Relaxed surfaces of GaCu3 (P63/mmc)

Miller indices refer to the conventional cell with roughly a = 5.2 Å, c = 4.2 Å. A slab's termination, or an adsorbate's site, needn't be the most stable one. Unless it was free, the lattice is the bulk crystal's, which may come from another functional.

A (10-10) slab (12 Cu and 4 Ga atoms), relaxed in r2SCAN:
16
Lattice="4.1982 0 0 0 5.1678 0 0 0 21.5991" pbc="T T F"
Ga 1.05 2.584 7.126
Cu 1.05 0 7.216
Cu 3.149 1.283 7.759
Cu 3.149 3.885 7.759
Cu 1.05 1.279 9.358
Cu 1.05 3.889 9.358
Cu 3.149 0 10.002
Ga 3.149 2.584 10.01
Ga 1.05 0 11.589
Cu 1.05 2.584 11.598
Cu 3.149 1.305 12.241
Cu 3.149 3.863 12.241
Cu 1.05 1.301 13.84
Cu 1.05 3.867 13.84
Cu 3.149 2.584 14.383
Ga 3.149 0 14.473

A (10-10) slab with H added as an adsorbate (24 Cu, 8 Ga and 1 H atoms), relaxed in r2SCAN with the first 16 atoms held:
33
Lattice="4.1982 5.1678 0 -4.1982 5.1678 0 0 0 21.5991" pbc="T T F"
Ga 1.05 2.584 5.876
Ga 1.05 7.752 5.876
Cu -3.149 5.168 5.966
Cu 1.05 5.168 5.966
Cu -1.05 3.885 6.509
Cu 3.149 3.885 6.509
Cu -1.05 6.451 6.509
Cu 3.149 6.451 6.509
Cu -3.149 3.889 8.108
Cu 1.05 3.889 8.108
Cu -3.149 6.447 8.108
Cu 1.05 6.447 8.108
Ga -1.05 2.584 8.76
Cu -1.05 5.168 8.752
Cu 3.149 5.168 8.752
Ga -1.05 7.752 8.76
Cu 1.049 2.584 10.326
Cu 1.052 7.752 10.347
Ga -3.146 5.175 10.367
Ga 1.053 5.161 10.367
Cu -1.046 1.311 10.98
Cu -1.046 3.857 10.98
Cu -1.052 6.482 10.974
Cu -1.052 9.021 10.974
Cu 1.027 1.296 12.628
Cu 1.027 3.872 12.628
Cu 1.006 6.474 12.598
Cu 1.006 9.029 12.598
Cu -1.103 2.584 13.119
Ga -1.071 5.151 13.183
Ga 3.127 5.185 13.183
Cu -1.094 7.752 13.157
H 1.435 2.584 13.685

A (10-10) slab with H added as an adsorbate (24 Cu, 8 Ga and 1 H atoms), relaxed in r2SCAN with the first 16 atoms held:
33
Lattice="4.1982 5.1678 0 -4.1982 5.1678 0 0 0 21.5991" pbc="T T F"
Ga 1.05 2.584 5.876
Ga 1.05 7.752 5.876
Cu -3.149 5.168 5.966
Cu 1.05 5.168 5.966
Cu -1.05 3.885 6.509
Cu 3.149 3.885 6.509
Cu -1.05 6.451 6.509
Cu 3.149 6.451 6.509
Cu -3.149 3.889 8.108
Cu 1.05 3.889 8.108
Cu -3.149 6.447 8.108
Cu 1.05 6.447 8.108
Ga -1.05 2.584 8.76
Cu -1.05 5.168 8.752
Cu 3.149 5.168 8.752
Ga -1.05 7.752 8.76
Cu 1.05 2.584 10.31
Cu 1.05 7.752 10.345
Ga -3.149 5.17 10.374
Ga 1.05 5.166 10.373
Cu -1.047 1.316 10.975
Cu -1.047 3.852 10.975
Cu -1.052 6.483 10.975
Cu -1.052 9.02 10.975
Cu 1.05 3.879 12.599
Cu -3.149 6.455 12.602
Cu 1.05 6.485 12.601
Cu 1.05 9.018 12.601
Cu -1.023 2.584 13.143
Cu -1.076 7.752 13.143
Ga -1.049 5.168 13.181
Ga 3.148 5.168 13.181
H 1.05 2.584 13.672

A (10-10) slab with H added as an adsorbate (24 Cu, 8 Ga and 1 H atoms), relaxed in r2SCAN with the first 16 atoms held:
33
Lattice="4.1982 5.1678 0 -4.1982 5.1678 0 0 0 21.5991" pbc="T T F"
Ga 1.05 2.584 5.876
Ga 1.05 7.752 5.876
Cu -3.149 5.168 5.966
Cu 1.05 5.168 5.966
Cu -1.05 3.885 6.509
Cu 3.149 3.885 6.509
Cu -1.05 6.451 6.509
Cu 3.149 6.451 6.509
Cu -3.149 3.889 8.108
Cu 1.05 3.889 8.108
Cu -3.149 6.447 8.108
Cu 1.05 6.447 8.108
Ga -1.05 2.584 8.76
Cu -1.05 5.168 8.752
Cu 3.149 5.168 8.752
Ga -1.05 7.752 8.76
Ga -3.149 5.168 10.322
Ga 1.05 5.168 10.322
Cu 1.054 2.584 10.357
Cu 1.045 7.752 10.357
Cu -1.05 1.306 10.975
Cu -1.05 3.862 10.975
Cu -1.05 6.484 11.008
Cu -1.05 9.02 11.008
Cu 1.038 1.289 12.574
Cu -3.137 3.879 12.574
Cu 1.038 3.879 12.574
Cu 1.061 6.457 12.574
Cu -1.05 2.584 13.118
Ga -1.05 5.179 13.224
Ga 3.149 5.156 13.224
Cu -1.05 7.752 13.192
H -1.05 7.752 14.693

A (10-10) slab with S added as an adsorbate (24 Cu, 8 Ga and 1 S atoms), relaxed in r2SCAN with the first 16 atoms held:
33
Lattice="4.1982 5.1678 0 -4.1982 5.1678 0 0 0 21.5991" pbc="T T F"
Ga 1.05 2.584 5.876
Ga 1.05 7.752 5.876
Cu -3.149 5.168 5.966
Cu 1.05 5.168 5.966
Cu -1.05 3.885 6.509
Cu 3.149 3.885 6.509
Cu -1.05 6.451 6.509
Cu 3.149 6.451 6.509
Cu -3.149 3.889 8.108
Cu 1.05 3.889 8.108
Cu -3.149 6.447 8.108
Cu 1.05 6.447 8.108
Ga -1.05 2.584 8.76
Cu -1.05 5.168 8.752
Cu 3.149 5.168 8.752
Ga -1.05 7.752 8.76
Cu 1.05 2.584 10.337
Ga -3.149 5.185 10.346
Ga 1.05 5.15 10.346
Cu 1.05 7.752 10.312
Cu -1.07 1.323 10.992
Cu -1.07 3.845 10.992
Cu -1.029 6.491 10.992
Cu -1.029 9.013 10.992
Cu 1.05 3.941 12.551
Cu -3.149 6.395 12.551
Cu 1.05 6.509 12.58
Cu 1.05 8.994 12.58
Cu -1.015 2.584 13.239
Ga -1.05 5.168 13.188
Ga 3.149 5.168 13.188
Cu -1.084 7.752 13.239
S 1.05 2.584 14.385

A (10-10) slab with S added as an adsorbate (24 Cu, 8 Ga and 1 S atoms), relaxed in r2SCAN with the first 16 atoms held:
33
Lattice="4.1982 5.1678 0 -4.1982 5.1678 0 0 0 21.5991" pbc="T T F"
Ga 1.05 2.584 5.876
Ga 1.05 7.752 5.876
Cu -3.149 5.168 5.966
Cu 1.05 5.168 5.966
Cu -1.05 3.885 6.509
Cu 3.149 3.885 6.509
Cu -1.05 6.451 6.509
Cu 3.149 6.451 6.509
Cu -3.149 3.889 8.108
Cu 1.05 3.889 8.108
Cu -3.149 6.447 8.108
Cu 1.05 6.447 8.108
Ga -1.05 2.584 8.76
Cu -1.05 5.168 8.752
Cu 3.149 5.168 8.752
Ga -1.05 7.752 8.76
Cu 1.038 2.577 10.343
Ga -3.142 5.167 10.313
Ga 1.04 5.155 10.329
Cu 1.032 7.771 10.323
Cu -1.038 3.863 10.973
Cu 3.111 6.447 11.013
Cu -1.068 6.494 11.008
Cu 3.123 3.875 11.056
Cu 0.996 1.29 12.535
Cu 0.999 6.502 12.511
Cu 0.977 9.051 12.54
Cu 0.969 3.874 12.584
Cu -1.145 2.632 13.104
Ga -1.158 5.149 13.199
Cu -1.079 7.635 13.231
Ga 3.188 5.351 13.396
S 2.05 3.839 14.613

A (0001) slab (18 Cu and 6 Ga atoms), relaxed in r2SCAN:
24
Lattice="5.1678 0 0 -2.5839 4.4755 0 0 0 24.6354" pbc="T T F"
Ga 0 2.984 6.924
Cu 1.292 0.746 7.107
Cu 3.876 0.746 7.107
Cu 2.584 2.984 7.107
Cu 0 1.488 9.173
Ga 2.584 1.492 9.191
Cu -1.295 3.731 9.173
Cu 1.295 3.731 9.173
Cu 1.279 0.738 11.267
Cu 3.889 0.738 11.267
Ga 0 2.984 11.272
Cu 2.584 2.999 11.267
Cu 0 1.476 13.368
Ga 2.584 1.492 13.363
Cu -1.305 3.737 13.368
Cu 1.305 3.737 13.368
Ga 0 2.984 15.444
Cu 1.289 0.744 15.462
Cu 3.879 0.744 15.462
Cu 2.584 2.988 15.462
Cu 0 1.492 17.529
Cu -1.292 3.73 17.529
Cu 1.292 3.73 17.529
Ga 2.584 1.492 17.711

A (0001) slab with H added as an adsorbate (54 Cu, 18 Ga and 1 H atoms), relaxed in r2SCAN with the first 36 atoms held:
73
Lattice="0 8.951 0 -7.7518 4.4755 0 0 0 24.6354" pbc="T T F"
Ga -5.168 2.984 5.674
Ga 0 2.984 5.674
Ga -2.584 7.459 5.674
Cu -1.292 0.746 5.857
Cu -2.584 2.984 5.857
Cu -6.46 5.221 5.857
Cu -3.876 5.221 5.857
Cu -1.292 5.221 5.857
Cu -5.168 7.459 5.857
Cu 0 7.459 5.857
Cu -6.46 9.697 5.857
Cu -3.876 9.697 5.857
Ga -2.584 1.492 7.941
Cu 0 1.488 7.923
Cu -6.463 3.731 7.923
Cu -3.873 3.731 7.923
Cu -1.295 3.731 7.923
Ga -5.168 5.967 7.941
Cu -2.584 5.963 7.923
Ga 0 5.967 7.941
Cu -6.456 8.207 7.923
Cu -3.879 8.207 7.923
Cu -1.289 8.207 7.923
Cu -5.168 10.439 7.923
Cu -1.279 0.738 10.017
Ga -5.168 2.984 10.022
Cu -2.584 2.999 10.017
Ga 0 2.984 10.022
Cu -6.473 5.214 10.017
Cu -3.863 5.214 10.017
Cu -1.305 5.214 10.017
Cu -5.168 7.474 10.017
Ga -2.584 7.459 10.022
Cu 0 7.474 10.017
Cu -6.447 9.689 10.017
Cu -3.889 9.689 10.017
Ga -2.588 1.494 12.111
Cu -6.479 3.741 12.102
Cu -3.857 3.741 12.102
Cu -1.312 3.731 12.117
Cu -7.743 5.949 12.117
Cu -2.593 5.949 12.117
Ga -5.168 5.963 12.111
Cu -6.448 8.222 12.117
Cu -3.887 8.222 12.117
Cu -1.272 8.207 12.117
Ga -7.748 10.445 12.111
Cu -5.168 10.421 12.102
Ga -5.168 2.984 14.145
Cu -1.285 0.742 14.188
Cu -2.605 2.991 14.232
Ga 0 2.984 14.185
Cu -6.456 5.199 14.232
Cu -3.88 5.199 14.232
Cu -1.299 5.217 14.188
Cu -5.168 7.467 14.188
Ga -2.584 7.459 14.185
Cu -6.443 9.711 14.232
Cu -3.893 9.711 14.232
Cu -7.731 11.942 14.232
Cu -6.451 3.724 16.34
Cu -3.885 3.724 16.34
Cu -1.307 3.715 16.269
Cu -7.731 5.961 16.269
Cu -2.604 5.961 16.269
Cu -6.465 8.226 16.269
Cu -3.871 8.226 16.269
Cu -1.277 8.19 16.269
Cu -5.168 10.453 16.34
Ga -2.537 1.465 16.432
Ga -0.047 5.94 16.432
Ga -5.168 6.021 16.432
H -5.168 2.984 17.219

A (0001) slab with H added as an adsorbate (54 Cu, 18 Ga and 1 H atoms), relaxed in r2SCAN with the first 36 atoms held:
73
Lattice="0 8.951 0 -7.7518 4.4755 0 0 0 24.6354" pbc="T T F"
Ga -5.168 2.984 5.674
Ga 0 2.984 5.674
Ga -2.584 7.459 5.674
Cu -1.292 0.746 5.857
Cu -2.584 2.984 5.857
Cu -6.46 5.221 5.857
Cu -3.876 5.221 5.857
Cu -1.292 5.221 5.857
Cu -5.168 7.459 5.857
Cu 0 7.459 5.857
Cu -6.46 9.697 5.857
Cu -3.876 9.697 5.857
Ga -2.584 1.492 7.941
Cu 0 1.488 7.923
Cu -6.463 3.731 7.923
Cu -3.873 3.731 7.923
Cu -1.295 3.731 7.923
Ga -5.168 5.967 7.941
Cu -2.584 5.963 7.923
Ga 0 5.967 7.941
Cu -6.456 8.207 7.923
Cu -3.879 8.207 7.923
Cu -1.289 8.207 7.923
Cu -5.168 10.439 7.923
Cu -1.279 0.738 10.017
Ga -5.168 2.984 10.022
Cu -2.584 2.999 10.017
Ga 0 2.984 10.022
Cu -6.473 5.214 10.017
Cu -3.863 5.214 10.017
Cu -1.305 5.214 10.017
Cu -5.168 7.474 10.017
Ga -2.584 7.459 10.022
Cu 0 7.474 10.017
Cu -6.447 9.689 10.017
Cu -3.889 9.689 10.017
Ga -2.589 1.495 12.099
Cu 0 1.473 12.108
Cu -6.476 3.739 12.108
Cu -3.871 3.746 12.118
Cu -1.308 3.725 12.118
Ga -5.163 5.97 12.099
Cu -2.572 5.955 12.118
Ga 0 5.961 12.099
Cu -6.444 8.201 12.118
Cu -3.88 8.221 12.118
Cu -1.275 8.215 12.108
Cu -5.18 10.431 12.118
Cu -1.293 0.747 14.204
Ga 0 2.95 14.217
Ga -5.197 3.001 14.217
Cu -2.607 2.992 14.199
Cu -6.458 5.222 14.204
Cu -3.857 5.237 14.199
Cu -1.288 5.197 14.199
Cu -5.145 7.468 14.199
Ga -2.554 7.476 14.217
Cu 0 7.458 14.204
Cu -6.464 9.673 14.199
Cu -3.895 9.713 14.199
Cu -1.308 3.702 16.277
Cu -3.891 3.757 16.277
Cu -2.552 5.967 16.277
Cu -6.444 8.178 16.277
Cu -3.861 8.233 16.277
Cu -5.199 10.442 16.277
Ga -2.635 1.521 16.442
Cu 0 1.485 16.357
Cu -6.466 3.733 16.357
Ga 0 5.909 16.442
Ga -5.117 5.997 16.442
Cu -1.286 8.208 16.357
H 0 0 17.212

A (0001) slab with S added as an adsorbate (54 Cu, 18 Ga and 1 S atoms), relaxed in r2SCAN with the first 36 atoms held:
73
Lattice="0 8.951 0 -7.7518 4.4755 0 0 0 24.6354" pbc="T T F"
Ga -5.168 2.984 5.674
Ga 0 2.984 5.674
Ga -2.584 7.459 5.674
Cu -1.292 0.746 5.857
Cu -2.584 2.984 5.857
Cu -6.46 5.221 5.857
Cu -3.876 5.221 5.857
Cu -1.292 5.221 5.857
Cu -5.168 7.459 5.857
Cu 0 7.459 5.857
Cu -6.46 9.697 5.857
Cu -3.876 9.697 5.857
Ga -2.584 1.492 7.941
Cu 0 1.488 7.923
Cu -6.463 3.731 7.923
Cu -3.873 3.731 7.923
Cu -1.295 3.731 7.923
Ga -5.168 5.967 7.941
Cu -2.584 5.963 7.923
Ga 0 5.967 7.941
Cu -6.456 8.207 7.923
Cu -3.879 8.207 7.923
Cu -1.289 8.207 7.923
Cu -5.168 10.439 7.923
Cu -1.279 0.738 10.017
Ga -5.168 2.984 10.022
Cu -2.584 2.999 10.017
Ga 0 2.984 10.022
Cu -6.473 5.214 10.017
Cu -3.863 5.214 10.017
Cu -1.305 5.214 10.017
Cu -5.168 7.474 10.017
Ga -2.584 7.459 10.022
Cu 0 7.474 10.017
Cu -6.447 9.689 10.017
Cu -3.889 9.689 10.017
Ga -2.593 1.497 12.112
Cu -0.005 1.474 12.111
Cu -6.467 3.734 12.114
Cu -3.857 3.737 12.114
Cu -1.319 3.729 12.108
Cu -2.595 5.942 12.105
Ga -5.168 5.965 12.112
Cu -6.443 8.228 12.105
Cu -3.889 8.229 12.108
Cu -1.279 8.218 12.111
Ga -7.75 10.444 12.112
Cu -5.165 10.423 12.114
Cu -1.291 0.745 14.206
Ga -5.155 2.976 14.192
Cu -6.467 5.221 14.207
Cu -3.888 5.198 14.232
Cu -1.319 5.211 14.183
Ga -7.749 7.469 14.164
Cu -5.172 7.488 14.183
Ga -2.591 7.452 14.164
Cu -0.004 7.466 14.207
Cu -6.445 9.719 14.232
Cu -2.593 2.981 14.258
Cu -3.879 9.706 14.258
Cu -1.27 3.75 16.248
Cu -3.882 8.176 16.248
Cu -6.502 3.754 16.266
Cu -7.725 5.973 16.285
Cu -2.585 5.992 16.264
Cu -6.482 8.193 16.264
Cu -1.284 8.179 16.285
Cu -3.906 3.874 16.351
Ga -5.194 6.026 16.444
Ga -0.064 5.96 16.444
Cu -5.309 10.397 16.351
Ga -2.433 1.405 16.532
S -4.003 2.311 17.94

A (0001) slab with S added as an adsorbate (54 Cu, 18 Ga and 1 S atoms), relaxed in r2SCAN with the first 36 atoms held:
73
Lattice="0 8.951 0 -7.7518 4.4755 0 0 0 24.6354" pbc="T T F"
Ga -5.168 2.984 5.674
Ga 0 2.984 5.674
Ga -2.584 7.459 5.674
Cu -1.292 0.746 5.857
Cu -2.584 2.984 5.857
Cu -6.46 5.221 5.857
Cu -3.876 5.221 5.857
Cu -1.292 5.221 5.857
Cu -5.168 7.459 5.857
Cu 0 7.459 5.857
Cu -6.46 9.697 5.857
Cu -3.876 9.697 5.857
Ga -2.584 1.492 7.941
Cu 0 1.488 7.923
Cu -6.463 3.731 7.923
Cu -3.873 3.731 7.923
Cu -1.295 3.731 7.923
Ga -5.168 5.967 7.941
Cu -2.584 5.963 7.923
Ga 0 5.967 7.941
Cu -6.456 8.207 7.923
Cu -3.879 8.207 7.923
Cu -1.289 8.207 7.923
Cu -5.168 10.439 7.923
Cu -1.279 0.738 10.017
Ga -5.168 2.984 10.022
Cu -2.584 2.999 10.017
Ga 0 2.984 10.022
Cu -6.473 5.214 10.017
Cu -3.863 5.214 10.017
Cu -1.305 5.214 10.017
Cu -5.168 7.474 10.017
Ga -2.584 7.459 10.022
Cu 0 7.474 10.017
Cu -6.447 9.689 10.017
Cu -3.889 9.689 10.017
Ga -2.589 1.495 12.116
Cu -6.475 3.738 12.117
Cu -3.861 3.738 12.117
Cu -1.321 3.725 12.109
Cu -7.733 5.945 12.109
Cu -2.603 5.945 12.109
Ga -5.168 5.961 12.116
Cu -6.45 8.233 12.109
Cu -3.886 8.233 12.109
Cu -1.263 8.2 12.109
Ga -7.747 10.446 12.116
Cu -5.168 10.426 12.117
Cu -1.264 0.73 14.17
Ga -5.168 2.984 14.207
Cu -2.603 2.991 14.249
Ga 0 2.984 14.162
Cu -6.456 5.201 14.249
Cu -3.879 5.201 14.249
Cu -1.32 5.205 14.17
Cu -5.168 7.491 14.17
Ga -2.584 7.459 14.162
Cu -6.444 9.71 14.249
Cu -3.892 9.71 14.249
Cu -7.733 11.942 14.249
Cu -1.283 3.718 16.269
Cu -7.747 5.981 16.269
Cu -2.589 5.981 16.269
Cu -6.474 8.203 16.269
Cu -3.861 8.203 16.269
Cu -1.301 8.194 16.269
Ga -2.524 1.457 16.431
Cu -6.522 3.765 16.387
Cu -3.814 3.765 16.387
Ga -0.06 5.932 16.431
Ga -5.168 6.037 16.431
Cu -5.168 10.371 16.387
S -5.168 2.984 17.978

A (0001) slab with S added as an adsorbate (54 Cu, 18 Ga and 1 S atoms), relaxed in r2SCAN with the first 36 atoms held:
73
Lattice="0 8.951 0 -7.7518 4.4755 0 0 0 24.6354" pbc="T T F"
Ga -5.168 2.984 5.674
Ga 0 2.984 5.674
Ga -2.584 7.459 5.674
Cu -1.292 0.746 5.857
Cu -2.584 2.984 5.857
Cu -6.46 5.221 5.857
Cu -3.876 5.221 5.857
Cu -1.292 5.221 5.857
Cu -5.168 7.459 5.857
Cu 0 7.459 5.857
Cu -6.46 9.697 5.857
Cu -3.876 9.697 5.857
Ga -2.584 1.492 7.941
Cu 0 1.488 7.923
Cu -6.463 3.731 7.923
Cu -3.873 3.731 7.923
Cu -1.295 3.731 7.923
Ga -5.168 5.967 7.941
Cu -2.584 5.963 7.923
Ga 0 5.967 7.941
Cu -6.456 8.207 7.923
Cu -3.879 8.207 7.923
Cu -1.289 8.207 7.923
Cu -5.168 10.439 7.923
Cu -1.279 0.738 10.017
Ga -5.168 2.984 10.022
Cu -2.584 2.999 10.017
Ga 0 2.984 10.022
Cu -6.473 5.214 10.017
Cu -3.863 5.214 10.017
Cu -1.305 5.214 10.017
Cu -5.168 7.474 10.017
Ga -2.584 7.459 10.022
Cu 0 7.474 10.017
Cu -6.447 9.689 10.017
Cu -3.889 9.689 10.017
Ga -2.587 1.493 12.119
Cu -0.009 1.468 12.116
Cu -6.472 3.737 12.101
Cu -3.844 3.733 12.108
Cu -1.31 3.728 12.109
Ga -5.174 5.958 12.096
Cu -2.579 5.968 12.11
Cu -6.458 8.201 12.11
Cu -3.883 8.221 12.109
Cu -1.276 8.225 12.116
Cu -5.155 10.414 12.108
Ga -7.747 10.453 12.096
Ga -5.191 2.997 14.154
Cu -2.588 2.991 14.241
Ga -0.006 2.963 14.201
Cu -6.474 5.229 14.213
Cu -3.871 5.224 14.171
Cu -1.293 5.212 14.163
Cu -5.16 7.465 14.163
Ga -2.569 7.474 14.201
Cu -0.014 7.468 14.213
Cu -6.46 9.691 14.171
Cu -3.885 9.697 14.241
Cu -1.301 0.751 14.27
Cu -2.583 5.945 16.247
Cu -6.439 8.215 16.247
Cu -6.443 3.72 16.265
Cu -3.918 3.796 16.268
Cu -1.295 3.77 16.25
Cu -7.66 5.996 16.339
Cu -1.271 8.111 16.339
Cu -3.912 8.187 16.25
Cu -5.247 10.446 16.268
Ga -5.137 5.981 16.433
Ga -7.749 10.409 16.433
Ga -2.821 1.629 16.517
S -1.284 0.741 17.931
